Relaxed structures from a DFT study of CCHCHCC(C)O adsorbed on Ir(111)

They can include metastable forms and reference structures, such as a clean host or a free molecule. Learned potentials proposed many of the starting structures, and made any amorphous part.

A slab (C6H2Ir96O), relaxed in rev-vdW-DF2 with the first 64 atoms held:
105
Lattice="10.9144 0 0 -5.4572 9.4522 0 0 0 27.5" pbc="T T F"
Ir 1.364 0.788 6
Ir 4.093 0.788 6
Ir 6.822 0.788 6
Ir 9.55 0.788 6
Ir 0 3.151 6
Ir 2.729 3.151 6
Ir 5.457 3.151 6
Ir 8.186 3.151 6
Ir -1.364 5.514 6
Ir 1.364 5.514 6
Ir 4.093 5.514 6
Ir 6.822 5.514 6
Ir -2.729 7.877 6
Ir 0 7.877 6
Ir 2.729 7.877 6
Ir 5.457 7.877 6
Ir 0 0 8.228
Ir 2.729 0 8.228
Ir 5.457 0 8.228
Ir 8.186 0 8.228
Ir -1.364 2.363 8.228
Ir 1.364 2.363 8.228
Ir 4.093 2.363 8.228
Ir 6.822 2.363 8.228
Ir -2.729 4.726 8.228
Ir 0 4.726 8.228
Ir 2.729 4.726 8.228
Ir 5.457 4.726 8.228
Ir -4.093 7.089 8.228
Ir -1.364 7.089 8.228
Ir 1.364 7.089 8.228
Ir 4.093 7.089 8.228
Ir 0 1.575 10.456
Ir 2.729 1.575 10.456
Ir 5.457 1.575 10.456
Ir 8.186 1.575 10.456
Ir -1.364 3.938 10.456
Ir 1.364 3.938 10.456
Ir 4.093 3.938 10.456
Ir 6.822 3.938 10.456
Ir -2.729 6.301 10.456
Ir 0 6.301 10.456
Ir 2.729 6.301 10.456
Ir 5.457 6.301 10.456
Ir -4.093 8.665 10.456
Ir -1.364 8.665 10.456
Ir 1.364 8.665 10.456
Ir 4.093 8.665 10.456
Ir 1.364 0.788 12.684
Ir 4.093 0.788 12.684
Ir 6.822 0.788 12.684
Ir 9.55 0.788 12.684
Ir 0 3.151 12.684
Ir 2.729 3.151 12.684
Ir 5.457 3.151 12.684
Ir 8.186 3.151 12.684
Ir -1.364 5.514 12.684
Ir 1.364 5.514 12.684
Ir 4.093 5.514 12.684
Ir 6.822 5.514 12.684
Ir -2.729 7.877 12.684
Ir 0 7.877 12.684
Ir 2.729 7.877 12.684
Ir 5.457 7.877 12.684
Ir 2.73 0.009 14.89
Ir 5.459 0.009 14.891
Ir 8.189 0.012 14.889
Ir -1.355 2.349 14.904
Ir 1.363 2.345 14.912
Ir 4.103 2.376 14.903
Ir 6.824 2.377 14.9
Ir 0.002 4.713 14.9
Ir 2.741 4.733 14.902
Ir 5.46 4.741 14.905
Ir 8.176 4.727 14.906
Ir -1.363 7.084 14.886
Ir 1.373 7.086 14.888
Ir 4.113 7.084 14.918
Ir 6.812 7.077 14.916
Ir -5.454 9.447 14.87
Ir 5.47 1.53 17.075
Ir 2.777 1.593 17.079
Ir 8.16 1.593 17.079
Ir -1.336 3.913 17.091
Ir 1.366 3.911 17.087
Ir -2.648 6.292 17.077
Ir 0.012 6.293 17.077
Ir 2.675 6.304 17.078
Ir -3.986 8.624 17.096
Ir 4.021 8.64 17.097
Ir -1.341 8.654 17.076
Ir 1.369 8.652 17.074
Ir 0.014 1.575 17.224
Ir 4.062 3.92 17.164
Ir 6.878 3.912 17.166
Ir 5.465 6.348 17.355
C 5.482 9.314 18.312
C 5.474 4.584 18.44
C 5.486 7.019 19.243
C 5.489 8.494 19.578
C 5.485 4.737 19.857
C 5.495 6.057 20.277
H 5.487 3.874 20.526
O 5.495 8.933 20.716
H 5.507 6.358 21.327

A slab (C6H2Ir96O), relaxed in rev-vdW-DF2 with the first 64 atoms held:
105
Lattice="10.9144 0 0 -5.4572 9.4522 0 0 0 27.5" pbc="T T F"
Ir 1.364 0.788 6
Ir 4.093 0.788 6
Ir 6.822 0.788 6
Ir 9.55 0.788 6
Ir 0 3.151 6
Ir 2.729 3.151 6
Ir 5.457 3.151 6
Ir 8.186 3.151 6
Ir -1.364 5.514 6
Ir 1.364 5.514 6
Ir 4.093 5.514 6
Ir 6.822 5.514 6
Ir -2.729 7.877 6
Ir 0 7.877 6
Ir 2.729 7.877 6
Ir 5.457 7.877 6
Ir 0 0 8.228
Ir 2.729 0 8.228
Ir 5.457 0 8.228
Ir 8.186 0 8.228
Ir -1.364 2.363 8.228
Ir 1.364 2.363 8.228
Ir 4.093 2.363 8.228
Ir 6.822 2.363 8.228
Ir -2.729 4.726 8.228
Ir 0 4.726 8.228
Ir 2.729 4.726 8.228
Ir 5.457 4.726 8.228
Ir -4.093 7.089 8.228
Ir -1.364 7.089 8.228
Ir 1.364 7.089 8.228
Ir 4.093 7.089 8.228
Ir 0 1.575 10.456
Ir 2.729 1.575 10.456
Ir 5.457 1.575 10.456
Ir 8.186 1.575 10.456
Ir -1.364 3.938 10.456
Ir 1.364 3.938 10.456
Ir 4.093 3.938 10.456
Ir 6.822 3.938 10.456
Ir -2.729 6.301 10.456
Ir 0 6.301 10.456
Ir 2.729 6.301 10.456
Ir 5.457 6.301 10.456
Ir -4.093 8.665 10.456
Ir -1.364 8.665 10.456
Ir 1.364 8.665 10.456
Ir 4.093 8.665 10.456
Ir 1.364 0.788 12.684
Ir 4.093 0.788 12.684
Ir 6.822 0.788 12.684
Ir 9.55 0.788 12.684
Ir 0 3.151 12.684
Ir 2.729 3.151 12.684
Ir 5.457 3.151 12.684
Ir 8.186 3.151 12.684
Ir -1.364 5.514 12.684
Ir 1.364 5.514 12.684
Ir 4.093 5.514 12.684
Ir 6.822 5.514 12.684
Ir -2.729 7.877 12.684
Ir 0 7.877 12.684
Ir 2.729 7.877 12.684
Ir 5.457 7.877 12.684
Ir 0.001 0.013 14.881
Ir 8.182 0.003 14.893
Ir 1.377 2.348 14.908
Ir 4.099 2.337 14.912
Ir -1.354 2.389 14.917
Ir 6.831 2.377 14.91
Ir -2.728 4.735 14.885
Ir 0.005 4.733 14.915
Ir 2.737 4.711 14.899
Ir 5.474 4.723 14.91
Ir -4.093 7.095 14.897
Ir -1.36 7.076 14.898
Ir 1.354 7.071 14.902
Ir 4.091 7.083 14.892
Ir -2.722 9.443 14.882
Ir 0.004 9.447 14.891
Ir 8.199 1.53 17.079
Ir -0.022 1.581 17.077
Ir 5.504 1.577 17.077
Ir -1.274 3.915 17.143
Ir 1.441 3.89 17.087
Ir 4.124 3.905 17.09
Ir 2.743 6.287 17.08
Ir 5.402 6.317 17.07
Ir -1.255 8.606 17.143
Ir -4.175 8.658 17.122
Ir 1.398 8.654 17.07
Ir 4.097 8.658 17.078
Ir 2.755 1.571 17.226
Ir 6.819 3.91 17.222
Ir 0.106 6.244 17.227
Ir -2.807 6.374 17.165
C -2.703 4.757 18.38
C -2.76 9.345 18.362
C -1.798 7.218 18.738
C -1.533 4.812 19.211
C -0.874 6.156 19.21
C -2.273 8.455 19.496
H -1.295 4.077 19.985
H -0.18 6.376 20.03
O -2.089 8.706 20.667

A slab (C6H2Ir96O), relaxed in rev-vdW-DF2 with the first 64 atoms held:
105
Lattice="10.9144 0 0 -5.4572 9.4522 0 0 0 27.5" pbc="T T F"
Ir 1.364 0.788 6
Ir 4.093 0.788 6
Ir 6.822 0.788 6
Ir 9.55 0.788 6
Ir 0 3.151 6
Ir 2.729 3.151 6
Ir 5.457 3.151 6
Ir 8.186 3.151 6
Ir -1.364 5.514 6
Ir 1.364 5.514 6
Ir 4.093 5.514 6
Ir 6.822 5.514 6
Ir -2.729 7.877 6
Ir 0 7.877 6
Ir 2.729 7.877 6
Ir 5.457 7.877 6
Ir 0 0 8.228
Ir 2.729 0 8.228
Ir 5.457 0 8.228
Ir 8.186 0 8.228
Ir -1.364 2.363 8.228
Ir 1.364 2.363 8.228
Ir 4.093 2.363 8.228
Ir 6.822 2.363 8.228
Ir -2.729 4.726 8.228
Ir 0 4.726 8.228
Ir 2.729 4.726 8.228
Ir 5.457 4.726 8.228
Ir -4.093 7.089 8.228
Ir -1.364 7.089 8.228
Ir 1.364 7.089 8.228
Ir 4.093 7.089 8.228
Ir 0 1.575 10.456
Ir 2.729 1.575 10.456
Ir 5.457 1.575 10.456
Ir 8.186 1.575 10.456
Ir -1.364 3.938 10.456
Ir 1.364 3.938 10.456
Ir 4.093 3.938 10.456
Ir 6.822 3.938 10.456
Ir -2.729 6.301 10.456
Ir 0 6.301 10.456
Ir 2.729 6.301 10.456
Ir 5.457 6.301 10.456
Ir -4.093 8.665 10.456
Ir -1.364 8.665 10.456
Ir 1.364 8.665 10.456
Ir 4.093 8.665 10.456
Ir 1.364 0.788 12.684
Ir 4.093 0.788 12.684
Ir 6.822 0.788 12.684
Ir 9.55 0.788 12.684
Ir 0 3.151 12.684
Ir 2.729 3.151 12.684
Ir 5.457 3.151 12.684
Ir 8.186 3.151 12.684
Ir -1.364 5.514 12.684
Ir 1.364 5.514 12.684
Ir 4.093 5.514 12.684
Ir 6.822 5.514 12.684
Ir -2.729 7.877 12.684
Ir 0 7.877 12.684
Ir 2.729 7.877 12.684
Ir 5.457 7.877 12.684
Ir 0.003 0.008 14.894
Ir 2.719 0.005 14.901
Ir 8.197 0.011 14.898
Ir -1.349 2.362 14.927
Ir 1.347 2.356 14.924
Ir 4.087 2.357 14.885
Ir 6.828 2.359 14.889
Ir -2.717 4.721 14.916
Ir 0.006 4.72 14.878
Ir 2.722 4.727 14.895
Ir 5.457 4.729 14.896
Ir -4.088 7.097 14.899
Ir -1.357 7.075 14.897
Ir 1.373 7.074 14.897
Ir 4.103 7.098 14.899
Ir 0.001 9.441 14.899
Ir 2.786 1.581 17.077
Ir 5.463 1.565 17.076
Ir 8.138 1.583 17.073
Ir -1.425 3.938 17.147
Ir 1.448 3.906 17.15
Ir 4.102 3.927 17.081
Ir 6.807 3.919 17.079
Ir -2.747 6.311 17.078
Ir 2.773 6.315 17.074
Ir 5.469 6.25 17.076
Ir 1.371 8.648 17.081
Ir -1.347 8.655 17.085
Ir 0.015 6.349 17.171
Ir -4.02 8.616 17.163
Ir 4.046 8.626 17.157
Ir 0.01 1.603 17.28
C 0.089 4.726 18.351
C 5.477 9.238 18.384
C -0.175 1.83 19.292
C -0.753 4.221 19.389
C -0.043 0.433 19.76
H -1.35 4.958 19.935
C -0.576 2.923 19.997
O 5.477 9.394 20.863
H -0.835 2.804 21.056

A slab (C6H2Ir96O), relaxed in rev-vdW-DF2 with the first 64 atoms held:
105
Lattice="10.9144 0 0 -5.4572 9.4522 0 0 0 27.5" pbc="T T F"
Ir 1.364 0.788 6
Ir 4.093 0.788 6
Ir 6.822 0.788 6
Ir 9.55 0.788 6
Ir 0 3.151 6
Ir 2.729 3.151 6
Ir 5.457 3.151 6
Ir 8.186 3.151 6
Ir -1.364 5.514 6
Ir 1.364 5.514 6
Ir 4.093 5.514 6
Ir 6.822 5.514 6
Ir -2.729 7.877 6
Ir 0 7.877 6
Ir 2.729 7.877 6
Ir 5.457 7.877 6
Ir 0 0 8.228
Ir 2.729 0 8.228
Ir 5.457 0 8.228
Ir 8.186 0 8.228
Ir -1.364 2.363 8.228
Ir 1.364 2.363 8.228
Ir 4.093 2.363 8.228
Ir 6.822 2.363 8.228
Ir -2.729 4.726 8.228
Ir 0 4.726 8.228
Ir 2.729 4.726 8.228
Ir 5.457 4.726 8.228
Ir -4.093 7.089 8.228
Ir -1.364 7.089 8.228
Ir 1.364 7.089 8.228
Ir 4.093 7.089 8.228
Ir 0 1.575 10.456
Ir 2.729 1.575 10.456
Ir 5.457 1.575 10.456
Ir 8.186 1.575 10.456
Ir -1.364 3.938 10.456
Ir 1.364 3.938 10.456
Ir 4.093 3.938 10.456
Ir 6.822 3.938 10.456
Ir -2.729 6.301 10.456
Ir 0 6.301 10.456
Ir 2.729 6.301 10.456
Ir 5.457 6.301 10.456
Ir -4.093 8.665 10.456
Ir -1.364 8.665 10.456
Ir 1.364 8.665 10.456
Ir 4.093 8.665 10.456
Ir 1.364 0.788 12.684
Ir 4.093 0.788 12.684
Ir 6.822 0.788 12.684
Ir 9.55 0.788 12.684
Ir 0 3.151 12.684
Ir 2.729 3.151 12.684
Ir 5.457 3.151 12.684
Ir 8.186 3.151 12.684
Ir -1.364 5.514 12.684
Ir 1.364 5.514 12.684
Ir 4.093 5.514 12.684
Ir 6.822 5.514 12.684
Ir -2.729 7.877 12.684
Ir 0 7.877 12.684
Ir 2.729 7.877 12.684
Ir 5.457 7.877 12.684
Ir 0.003 0.007 14.899
Ir 2.721 0.001 14.9
Ir 8.197 0.007 14.898
Ir 1.348 2.35 14.918
Ir -1.337 2.353 14.923
Ir 4.089 2.356 14.886
Ir 6.833 2.358 14.888
Ir -2.721 4.731 14.892
Ir 0.003 4.72 14.874
Ir 2.725 4.728 14.893
Ir 5.459 4.729 14.894
Ir -4.09 7.1 14.901
Ir -1.358 7.076 14.898
Ir 1.368 7.071 14.906
Ir 4.104 7.099 14.902
Ir 0.002 9.439 14.901
Ir 2.789 1.578 17.074
Ir 5.468 1.566 17.076
Ir 8.146 1.586 17.077
Ir -1.408 3.928 17.116
Ir 1.44 3.915 17.12
Ir 4.108 3.924 17.076
Ir 6.83 3.92 17.074
Ir 5.471 6.246 17.076
Ir -2.746 6.309 17.078
Ir 2.773 6.308 17.078
Ir -1.343 8.649 17.087
Ir 1.37 8.645 17.083
Ir 0.012 6.324 17.2
Ir -4.022 8.618 17.169
Ir 4.048 8.628 17.164
Ir 0.011 1.627 17.35
C 0.021 4.667 18.379
C 5.474 9.219 18.403
C 0.008 1.826 19.331
C -0.007 4.273 19.744
C 0.012 0.412 19.779
C -0.004 2.939 20.168
H -0.033 5.064 20.502
O 5.474 9.367 20.883
H -0.018 2.743 21.246

A slab (C6H2Ir96O), relaxed in rev-vdW-DF2 with the first 64 atoms held:
105
Lattice="10.9144 0 0 -5.4572 9.4522 0 0 0 27.5" pbc="T T F"
Ir 1.364 0.788 6
Ir 4.093 0.788 6
Ir 6.822 0.788 6
Ir 9.55 0.788 6
Ir 0 3.151 6
Ir 2.729 3.151 6
Ir 5.457 3.151 6
Ir 8.186 3.151 6
Ir -1.364 5.514 6
Ir 1.364 5.514 6
Ir 4.093 5.514 6
Ir 6.822 5.514 6
Ir -2.729 7.877 6
Ir 0 7.877 6
Ir 2.729 7.877 6
Ir 5.457 7.877 6
Ir 0 0 8.228
Ir 2.729 0 8.228
Ir 5.457 0 8.228
Ir 8.186 0 8.228
Ir -1.364 2.363 8.228
Ir 1.364 2.363 8.228
Ir 4.093 2.363 8.228
Ir 6.822 2.363 8.228
Ir -2.729 4.726 8.228
Ir 0 4.726 8.228
Ir 2.729 4.726 8.228
Ir 5.457 4.726 8.228
Ir -4.093 7.089 8.228
Ir -1.364 7.089 8.228
Ir 1.364 7.089 8.228
Ir 4.093 7.089 8.228
Ir 0 1.575 10.456
Ir 2.729 1.575 10.456
Ir 5.457 1.575 10.456
Ir 8.186 1.575 10.456
Ir -1.364 3.938 10.456
Ir 1.364 3.938 10.456
Ir 4.093 3.938 10.456
Ir 6.822 3.938 10.456
Ir -2.729 6.301 10.456
Ir 0 6.301 10.456
Ir 2.729 6.301 10.456
Ir 5.457 6.301 10.456
Ir -4.093 8.665 10.456
Ir -1.364 8.665 10.456
Ir 1.364 8.665 10.456
Ir 4.093 8.665 10.456
Ir 1.364 0.788 12.684
Ir 4.093 0.788 12.684
Ir 6.822 0.788 12.684
Ir 9.55 0.788 12.684
Ir 0 3.151 12.684
Ir 2.729 3.151 12.684
Ir 5.457 3.151 12.684
Ir 8.186 3.151 12.684
Ir -1.364 5.514 12.684
Ir 1.364 5.514 12.684
Ir 4.093 5.514 12.684
Ir 6.822 5.514 12.684
Ir -2.729 7.877 12.684
Ir 0 7.877 12.684
Ir 2.729 7.877 12.684
Ir 5.457 7.877 12.684
Ir -1.346 2.353 14.895
Ir 1.379 2.354 14.918
Ir 4.092 2.365 14.883
Ir 6.831 2.368 14.889
Ir -2.726 4.726 14.906
Ir 0.019 4.725 14.893
Ir 2.735 4.732 14.89
Ir 5.456 4.754 14.91
Ir -1.361 7.077 14.897
Ir 1.381 7.071 14.911
Ir 4.092 7.086 14.917
Ir 6.802 7.078 14.921
Ir -5.448 9.448 14.88
Ir -2.731 9.45 14.883
Ir 0.012 9.441 14.9
Ir 2.735 9.447 14.895
Ir 2.794 1.536 17.063
Ir 5.49 1.551 17.077
Ir 8.166 1.603 17.065
Ir 4.191 3.848 17.09
Ir -1.337 3.921 17.088
Ir 6.85 3.933 17.088
Ir -2.696 6.279 17.093
Ir -0.003 6.303 17.077
Ir -3.97 8.616 17.13
Ir -1.33 8.648 17.083
Ir 1.369 8.658 17.075
Ir 4.053 8.698 17.086
Ir 0.015 1.612 17.198
Ir 1.317 3.891 17.177
Ir 2.744 6.352 17.266
Ir 5.506 6.299 17.356
C 2.76 4.507 18.336
C -5.32 9.428 18.346
C 4.045 6.248 18.909
C 4.715 8.644 19.152
C 5.024 7.19 19.335
C 3.49 5.016 19.552
H 4.024 9.115 19.862
H 5.715 6.892 20.135
O 3.528 4.642 20.701
